Relaxed structures: Fm-3m Ca(111) on Pm-3m ThRh3(111)

9 cells of Ca(111) on 4 of ThRh3(111), with [1-10] along [10-1]; the film is strained by −1.7% and −1.7% in the plane and +0.4% along its normal. The learned potential PET-MAD placed the film on the substrate, for up to three pairs of terminations. DFT then relaxed up to 6 Å on each side of the interface, with the rest of the substrate held and the rest of the film rigid, and the same atoms of each slab alone.

The interface (Ca36Rh60Th20), relaxed in r2SCAN+rVV10:
116
Lattice="11.582 0 0 -5.791 10.0303 0 0 0 35.84" pbc="T T F"
Th -0.001 3.34 7.098
Th 5.79 3.34 7.098
Th -2.897 8.356 7.098
Th 2.894 8.356 7.098
Rh 1.489 0.862 7.268
Rh 4.31 0.85 7.268
Rh 7.28 0.862 7.268
Rh 10.101 0.85 7.268
Rh 2.897 3.297 7.269
Rh 8.688 3.297 7.269
Rh -1.406 5.878 7.268
Rh 1.415 5.865 7.268
Rh 4.385 5.878 7.268
Rh 7.206 5.865 7.268
Rh 0.001 8.312 7.269
Rh 5.792 8.312 7.269
Th 0.001 -0.001 9.515
Th 5.792 -0.001 9.515
Rh -1.429 2.52 9.527
Rh 1.427 2.519 9.53
Rh 4.362 2.52 9.527
Rh 7.218 2.519 9.53
Th -2.894 5.015 9.515
Rh -0.001 4.989 9.534
Th 2.897 5.015 9.515
Rh 5.79 4.989 9.534
Rh -4.325 7.535 9.527
Rh -1.469 7.534 9.53
Rh 1.466 7.535 9.527
Rh 4.322 7.534 9.53
Rh -2.896 10.005 9.534
Rh 2.895 10.005 9.534
Rh 0 1.672 11.866
Th 2.896 1.672 11.866
Rh 5.791 1.672 11.866
Th 8.687 1.672 11.866
Rh -1.448 4.179 11.866
Rh 1.448 4.179 11.866
Rh 4.343 4.179 11.866
Rh 7.239 4.179 11.866
Rh -2.895 6.687 11.866
Th 0 6.687 11.866
Rh 2.896 6.687 11.866
Th 5.791 6.687 11.866
Rh -4.343 9.194 11.866
Rh -1.448 9.194 11.866
Rh 1.448 9.194 11.866
Rh 4.343 9.194 11.866
Th 0.003 3.342 14.15
Rh 1.467 0.808 14.175
Rh 4.348 0.833 14.216
Rh 7.249 0.839 14.215
Rh 10.124 0.808 14.179
Rh 2.929 3.342 14.175
Rh 8.661 3.342 14.174
Rh -1.459 5.875 14.175
Rh 1.466 5.874 14.18
Rh 4.392 5.878 14.22
Rh 7.2 5.873 14.225
Rh 0.003 8.348 14.215
Rh 5.793 8.303 14.219
Th 5.796 3.351 14.358
Th -2.899 8.351 14.358
Th 2.903 8.354 14.361
Rh -1.383 2.53 16.443
Rh 1.412 2.529 16.439
Rh 0.014 4.949 16.445
Th -2.895 5.016 16.414
Th 2.922 5.022 16.413
Th 5.8 10.005 16.412
Th 0.014 10.024 16.482
Rh 2.868 0.093 16.635
Rh 4.25 2.486 16.635
Rh 7.361 2.479 16.634
Rh -1.362 7.434 16.635
Rh 8.736 0.089 16.654
Rh 1.397 7.438 16.656
Rh 5.807 5.024 16.942
Rh 7.241 7.508 16.946
Rh 4.37 7.51 16.959
Ca 2.116 2.127 18.956
Ca 9.484 2.124 18.961
Ca 5.798 2.61 19.016
Ca 0.012 5.781 18.961
Ca -2.25 8.73 19.018
Ca 2.257 8.733 19.04
Ca 4.051 5.692 19.39
Ca 7.525 5.694 19.381
Ca 5.789 8.704 19.392
Ca -0.007 1.136 22.382
Ca 3.86 1.131 22.369
Ca 7.715 1.13 22.369
Ca -1.932 4.474 22.378
Ca 1.921 4.477 22.382
Ca -0.003 7.822 22.368
Ca 5.788 4.478 22.554
Ca -3.865 7.817 22.554
Ca 3.855 7.82 22.555
Ca 1.907 0.03 25.66
Ca 5.768 0.03 25.66
Ca 9.629 0.03 25.66
Ca -0.023 3.373 25.66
Ca 3.838 3.373 25.66
Ca 7.698 3.373 25.66
Ca -1.953 6.716 25.66
Ca 1.907 6.716 25.66
Ca 5.768 6.716 25.66
Ca 1.904 2.268 28.821
Ca 5.765 2.268 28.821
Ca 9.626 2.268 28.821
Ca -0.026 5.611 28.821
Ca 3.835 5.611 28.821
Ca 7.695 5.611 28.821
Ca -1.956 8.954 28.821
Ca 1.904 8.954 28.821
Ca 5.765 8.954 28.821

The strained slab of Fm-3m Ca(111) alone (Ca36), relaxed in r2SCAN+rVV10:
36
Lattice="11.582 0 0 -5.791 10.0303 0 0 0 23.04" pbc="T T F"
Ca 5.779 2.25 6.766
Ca 1.919 2.25 6.766
Ca 9.639 2.251 6.766
Ca -0.012 5.594 6.766
Ca 3.852 5.594 6.774
Ca 7.705 5.595 6.773
Ca -1.942 8.936 6.767
Ca 1.919 8.936 6.767
Ca 5.779 8.936 6.773
Ca -0.012 1.145 9.91
Ca 3.848 1.144 9.909
Ca 7.71 1.144 9.909
Ca -1.942 4.488 9.91
Ca 1.917 4.487 9.91
Ca 5.779 4.487 9.912
Ca -3.873 7.831 9.912
Ca -0.012 7.831 9.909
Ca 3.849 7.831 9.912
Ca 1.918 0.028 13.114
Ca 5.778 0.028 13.114
Ca 9.639 0.028 13.114
Ca -0.013 3.372 13.114
Ca 3.848 3.372 13.114
Ca 7.709 3.372 13.114
Ca -1.943 6.715 13.114
Ca 1.918 6.715 13.114
Ca 5.778 6.715 13.114
Ca 1.915 2.266 16.274
Ca 5.775 2.266 16.274
Ca 9.636 2.266 16.274
Ca -0.016 5.609 16.274
Ca 3.845 5.609 16.274
Ca 7.706 5.609 16.274
Ca -1.946 8.953 16.274
Ca 1.915 8.953 16.274
Ca 5.775 8.953 16.274
